Relaxed structures: Fm-3m CdO(100) on C2/c BiO2(11-1)

4 cells of CdO(100) on 1 of BiO2(11-1), with [01-1] along [1-10]; the film is strained by +2.5% and −1.6% in the plane and −0.1% along its normal. The learned potential PET-MAD placed the film on the substrate, for up to three pairs of terminations. DFT then relaxed up to 6 Å on each side of the interface, with the rest of the substrate held and the rest of the film rigid, and the same atoms of each slab alone.

The interface (20 Bi, 40 Cd and 80 O atoms), relaxed in r2SCAN+rVV10:
140
Lattice="6.6965 0 0 -3.0745 6.6709 0 0 0 56" pbc="T T F"
O 3.958 3.484 6.872
Bi -0.617 3.845 7.059
O -0.66 5.941 7.27
O 1.191 3.727 8.626
O 3.41 5.747 8.73
Bi 3.251 3.611 8.791
Bi 1.599 0.109 8.942
O 3.152 1.493 9.146
O -1.305 3.583 9.052
O 0.214 1.305 9.908
O -0.77 5.838 10.611
Bi 5.12 0.085 10.738
Bi 0.166 3.35 10.661
O 2.899 4.09 10.847
O 5.043 2.141 11.462
O 1.921 1.859 12.239
O 3.353 6.521 12.495
Bi 3.62 3.129 12.61
Bi -1.266 6.465 12.61
O 0.812 6.409 12.725
O -1.375 4.383 12.967
O 2.2 4.149 13.74
O 4.249 2.13 14.364
Bi 2.146 6.215 14.442
Bi 0.39 2.961 14.546
O 1.361 0.376 14.624
O 0.335 5.027 15.248
O 3.91 4.793 16.021
O 1.724 2.768 16.264
Bi 3.801 2.712 16.378
Bi -1.084 6.047 16.378
O -0.818 2.655 16.493
O 3.692 0.63 16.735
O 0.571 0.396 17.508
O -0.455 5.047 18.132
Bi 0.516 2.462 18.21
Bi 2.382 5.879 18.314
O 3.353 3.294 18.392
O 5.402 1.274 19.016
O 2.28 1.04 19.789
O 3.716 5.686 20.031
Bi 3.994 2.304 20.147
Bi -0.921 5.633 20.106
O 1.149 5.568 20.309
O -1.016 3.573 20.491
O 2.594 3.299 21.298
O 4.737 1.32 21.864
Bi 2.474 5.342 22.037
Bi 0.773 2.062 22.098
O -1.419 6.214 22.132
O 0.71 4.101 22.892
O 2.283 1.781 23.655
O 4.46 3.934 23.673
Bi -0.697 5.321 23.824
Bi 4.384 1.811 23.908
O -0.281 1.623 24.073
O 1.109 6.351 24.084
O -1.474 6.176 25.549
Bi 1.565 1.619 25.733
O 3.696 1.994 25.862
O 2.108 1.003 27.977
Cd 3.992 2.718 27.978
Cd -2.684 5.951 27.99
Cd 0.708 6.058 28
O 5.605 0.993 28.099
O 2.232 4.343 28.053
O -1.054 4.385 28.12
Cd 0.487 2.772 28.247
O 3.889 2.678 30.338
Cd 2.166 1.019 30.373
Cd 5.497 1.006 30.389
Cd -1.066 4.387 30.418
Cd 2.319 4.379 30.378
O -2.649 6.038 30.39
O 0.682 6.038 30.369
O 0.572 2.695 30.455
O 2.161 1.028 32.718
O 5.509 1.028 32.718
Cd 0.555 2.696 32.718
Cd 3.904 2.696 32.718
O -1.05 4.364 32.718
O 2.298 4.364 32.718
Cd -2.656 6.032 32.718
Cd 0.692 6.032 32.718
Cd 2.161 1.028 35.069
Cd 5.509 1.028 35.069
O 0.555 2.696 35.069
O 3.904 2.696 35.069
Cd -1.05 4.364 35.069
Cd 2.298 4.364 35.069
O -2.656 6.032 35.069
O 0.692 6.032 35.069
O 2.161 1.028 37.42
O 5.509 1.028 37.42
Cd 0.555 2.696 37.42
Cd 3.904 2.696 37.42
O -1.05 4.364 37.42
O 2.298 4.364 37.42
Cd -2.656 6.032 37.42
Cd 0.692 6.032 37.42
Cd 2.161 1.028 39.771
Cd 5.509 1.028 39.771
O 0.555 2.696 39.771
O 3.904 2.696 39.771
Cd -1.05 4.364 39.771
Cd 2.298 4.364 39.771
O -2.656 6.032 39.771
O 0.692 6.032 39.771
O 2.161 1.028 42.122
O 5.509 1.028 42.122
Cd 0.555 2.696 42.122
Cd 3.904 2.696 42.122
O -1.05 4.364 42.122
O 2.298 4.364 42.122
Cd -2.656 6.032 42.122
Cd 0.692 6.032 42.122
Cd 2.161 1.028 44.473
Cd 5.509 1.028 44.473
O 0.555 2.696 44.473
O 3.904 2.696 44.473
Cd -1.05 4.364 44.473
Cd 2.298 4.364 44.473
O -2.656 6.032 44.473
O 0.692 6.032 44.473
O 2.16 1.027 46.795
O 5.508 1.027 46.795
Cd 0.554 2.695 46.803
Cd 3.902 2.695 46.803
O -1.052 4.362 46.795
O 2.296 4.362 46.795
Cd -2.657 6.03 46.803
Cd 0.691 6.03 46.803
Cd 2.161 1.027 49.12
Cd 5.51 1.027 49.12
O 0.553 2.694 49.126
O 3.901 2.694 49.126
Cd -1.05 4.363 49.12
Cd 2.298 4.363 49.12
O -2.659 6.03 49.126
O 0.69 6.03 49.126

The strained slab of Fm-3m CdO(100) alone (40 Cd and 40 O atoms), relaxed in r2SCAN+rVV10:
80
Lattice="6.6965 0 0 -3.0745 6.6709 0 0 0 34.56" pbc="T T F"
O 2.18 1.031 6.742
O 5.528 1.031 6.742
O -1.032 4.367 6.742
O 2.317 4.367 6.741
Cd 0.574 2.699 6.76
Cd 3.923 2.699 6.76
Cd -2.637 6.035 6.76
Cd 0.711 6.035 6.76
Cd 2.18 1.032 9.074
Cd 5.528 1.032 9.074
O 0.574 2.7 9.077
O 3.922 2.7 9.076
Cd -1.031 4.367 9.074
Cd 2.317 4.367 9.074
O -2.637 6.035 9.076
O 0.711 6.035 9.076
O 2.181 1.033 11.403
O 5.529 1.033 11.403
Cd 0.575 2.7 11.403
Cd 3.923 2.7 11.403
O -1.031 4.368 11.403
O 2.318 4.368 11.403
Cd -2.636 6.036 11.403
Cd 0.712 6.036 11.403
Cd 2.181 1.033 13.754
Cd 5.529 1.033 13.754
O 0.575 2.7 13.754
O 3.923 2.7 13.754
Cd -1.031 4.368 13.754
Cd 2.318 4.368 13.754
O -2.636 6.036 13.754
O 0.712 6.036 13.754
O 2.181 1.033 16.105
O 5.529 1.033 16.105
Cd 0.575 2.7 16.105
Cd 3.923 2.7 16.105
O -1.031 4.368 16.105
O 2.318 4.368 16.105
Cd -2.636 6.036 16.105
Cd 0.712 6.036 16.105
Cd 2.181 1.033 18.456
Cd 5.529 1.033 18.456
O 0.575 2.7 18.456
O 3.923 2.7 18.456
Cd -1.031 4.368 18.456
Cd 2.318 4.368 18.456
O -2.636 6.036 18.456
O 0.712 6.036 18.456
O 2.181 1.033 20.807
O 5.529 1.033 20.807
Cd 0.575 2.7 20.807
Cd 3.923 2.7 20.807
O -1.031 4.368 20.807
O 2.318 4.368 20.807
Cd -2.636 6.036 20.807
Cd 0.712 6.036 20.807
Cd 2.181 1.033 23.158
Cd 5.529 1.033 23.158
O 0.575 2.7 23.158
O 3.923 2.7 23.158
Cd -1.031 4.368 23.158
Cd 2.318 4.368 23.158
O -2.636 6.036 23.158
O 0.712 6.036 23.158
O 2.179 1.031 25.48
O 5.528 1.031 25.48
Cd 0.574 2.699 25.488
Cd 3.922 2.699 25.488
O -1.032 4.367 25.48
O 2.316 4.367 25.48
Cd -2.637 6.034 25.488
Cd 0.711 6.034 25.488
Cd 2.181 1.031 27.805
Cd 5.529 1.031 27.805
O 0.573 2.698 27.81
O 3.921 2.698 27.81
Cd -1.03 4.367 27.805
Cd 2.318 4.367 27.805
O -2.639 6.034 27.81
O 0.709 6.034 27.81
